Relaxed structures: β-In0.25Ga1.75O3/β-Al1.25In0.5Ga0.25O3 on β-Al0.25In0.25Ga1.5O3(010)

Each layer is strained to the substrate's lattice, and an alloy is one ordered cell. In a superlattice, the layers' middles were held while the interfaces relaxed.

Bulk beta-Al1.25In0.5Ga0.25O3, strained in its (010) plane (Al1.25In0.5Ga0.25O3), relaxed in r2SCAN:
{"group": "Pm", "cell": {"a": 5.838, "b": 3.058, "c": 12.38, "beta": 103.35}, "sites": [["Al", "1a", 0.21, 0, 0.9158], ["Al", "1a", 0.7889, 0, 0.084], ["Al", "1b", 0.2034, 0.5, 0.4021], ["Al", "1b", 0.2947, 0.5, 0.1445], ["Al", "1b", 0.702, 0.5, 0.8567], ["Ga", "1b", 0.7999, 0.5, 0.5973], ["In", "1a", 0.3319, 0, 0.6625], ["In", "1a", 0.6713, 0, 0.3344], ["O", "1a", 0.0983, 0, 0.1456], ["O", "1a", 0.2545, 0, 0.4795], ["O", "1a", 0.4524, 0, 0.8454], ["O", "1a", 0.5474, 0, 0.1551], ["O", "1a", 0.7399, 0, 0.5134], ["O", "1a", 0.8999, 0, 0.8549], ["O", "1b", 0.1005, 0.5, 0.6738], ["O", "1b", 0.2515, 0.5, 0.9913], ["O", "1b", 0.3965, 0.5, 0.3093], ["O", "1b", 0.5992, 0.5, 0.6929], ["O", "1b", 0.7473, 0.5, 0.0095], ["O", "1b", 0.9104, 0.5, 0.332]]}

A superlattice of the two layers (17 Al, 29 Ga, 10 In and 84 O atoms), relaxed in r2SCAN:
140
Lattice="5.838 0 0 -2.8594 12.0453 0 0 0 21.5365" pbc="T T T"
Al 4.354 1.003 0.038
O 0.212 10.023 0.032
Ga -1.408 10.968 0.038
O 0.128 1.775 0.069
O 2.774 1.898 0.066
O 0.146 5.984 0.093
O 2.772 10.169 0.063
O -1.26 8.085 1.365
O 1.455 8.288 1.444
O 4.325 0.066 1.541
O 1.443 3.778 1.522
O 4.399 4.061 1.531
Al 0.064 4.922 1.538
Ga 2.979 7.233 1.451
Al 1.325 1.776 1.558
Al 1.607 10.251 1.561
O -1.364 11.97 1.587
In 2.973 4.07 3.048
O 2.9 6.237 3.014
In 0.021 7.962 3.011
O 0.217 10.161 3.05
Al 4.363 1.011 3.054
O 0.152 1.764 3.066
O 2.759 1.892 3.053
O 0.142 5.795 3.091
O 2.809 10.255 3.061
Al -1.401 11.013 3.075
O 4.336 0.114 4.587
Al 1.307 1.741 4.587
O 1.431 3.726 4.587
O 4.365 3.999 4.587
Al 0.038 4.843 4.587
Ga 2.962 7.195 4.587
O -1.34 8.116 4.587
O 1.517 8.346 4.587
Al 1.649 10.319 4.587
O -1.366 11.941 4.587
Al 4.365 1.012 6.116
O 0.158 1.754 6.116
O 2.752 1.868 6.116
In 2.963 4.028 6.116
O 0.115 5.776 6.116
O 2.851 6.184 6.116
In 0.043 7.98 6.116
O 0.224 10.183 6.116
O 2.809 10.298 6.116
Al -1.392 11.031 6.116
O 4.329 0.085 7.631
Al 1.323 1.748 7.629
O 1.441 3.735 7.644
O 4.367 4.007 7.641
Al 0.043 4.839 7.619
Al 1.644 10.288 7.625
O -1.372 11.934 7.645
Ga 2.956 7.203 7.66
O -1.346 8.137 7.657
O 1.497 8.338 7.659
Al 4.348 1 9.144
O 0.119 1.778 9.107
O 2.766 1.891 9.114
O 0.135 5.841 9.08
Al -1.412 10.991 9.147
In 2.982 4.072 9.175
O 2.91 6.24 9.231
In 0.002 7.978 9.23
O 0.209 10.153 9.184
O 2.802 10.228 9.164
O 4.322 0.045 10.645
Ga 1.288 1.779 10.673
O 1.501 3.812 10.715
O 4.376 3.977 10.716
Ga 0.047 4.96 10.708
Al 1.604 10.238 10.667
O -1.376 11.918 10.654
Ga 2.968 7.24 10.788
O 1.443 8.288 10.799
O -1.271 8.09 10.882
Ga 4.338 0.989 12.227
O 0.133 1.835 12.239
O 0.132 6.039 12.221
O 0.207 10.024 12.216
O 2.755 10.166 12.185
Ga -1.42 10.949 12.222
O 2.724 1.919 12.257
In 3.007 4.076 12.268
O 2.912 6.206 12.299
Ga 0.005 8.03 12.311
O 4.308 0.019 13.797
Ga 1.305 1.803 13.794
O 1.503 3.862 13.804
O 4.405 4.029 13.803
Ga 0.065 5.036 13.786
Ga 2.993 7.247 13.812
O -1.208 8.064 13.821
O 1.38 8.185 13.794
Ga 1.603 10.171 13.775
O -1.394 11.92 13.794
Ga 4.34 1.005 15.346
O 0.133 1.853 15.346
O 2.731 1.947 15.346
In 3.016 4.122 15.346
O 0.134 6.04 15.346
O 2.945 6.253 15.346
Ga -0.018 7.988 15.346
O 0.185 9.972 15.346
O 2.797 10.054 15.346
Ga -1.422 10.931 15.346
O 4.312 0.005 16.893
Ga 1.31 1.818 16.893
O 1.511 3.869 16.893
O 4.398 4.027 16.893
Ga 0.061 5.03 16.893
Ga 2.989 7.252 16.893
O -1.205 8.051 16.893
O 1.369 8.166 16.893
Ga 1.59 10.139 16.893
O -1.389 11.93 16.893
O 0.132 1.841 18.449
O 2.727 1.941 18.442
In 3.015 4.102 18.445
O 2.941 6.238 18.425
Ga -0.008 7.995 18.429
Ga -1.42 10.942 18.449
Ga 4.334 0.998 18.458
O 0.143 6.034 18.46
O 0.189 9.982 18.454
O 2.787 10.082 18.465
Ga 1.276 1.803 20.022
O 1.5 3.837 20
O 4.406 4.019 19.989
Ga 0.065 5.035 20.025
Ga 2.997 7.238 19.963
O -1.193 8.036 19.965
O 1.388 8.184 19.996
Ga 1.598 10.196 20.029
O -1.376 11.934 19.999
O 4.318 0.074 20.058
In 3.01 4.063 21.531
O 2.913 6.198 21.476
Ga 0.021 8.005 21.475
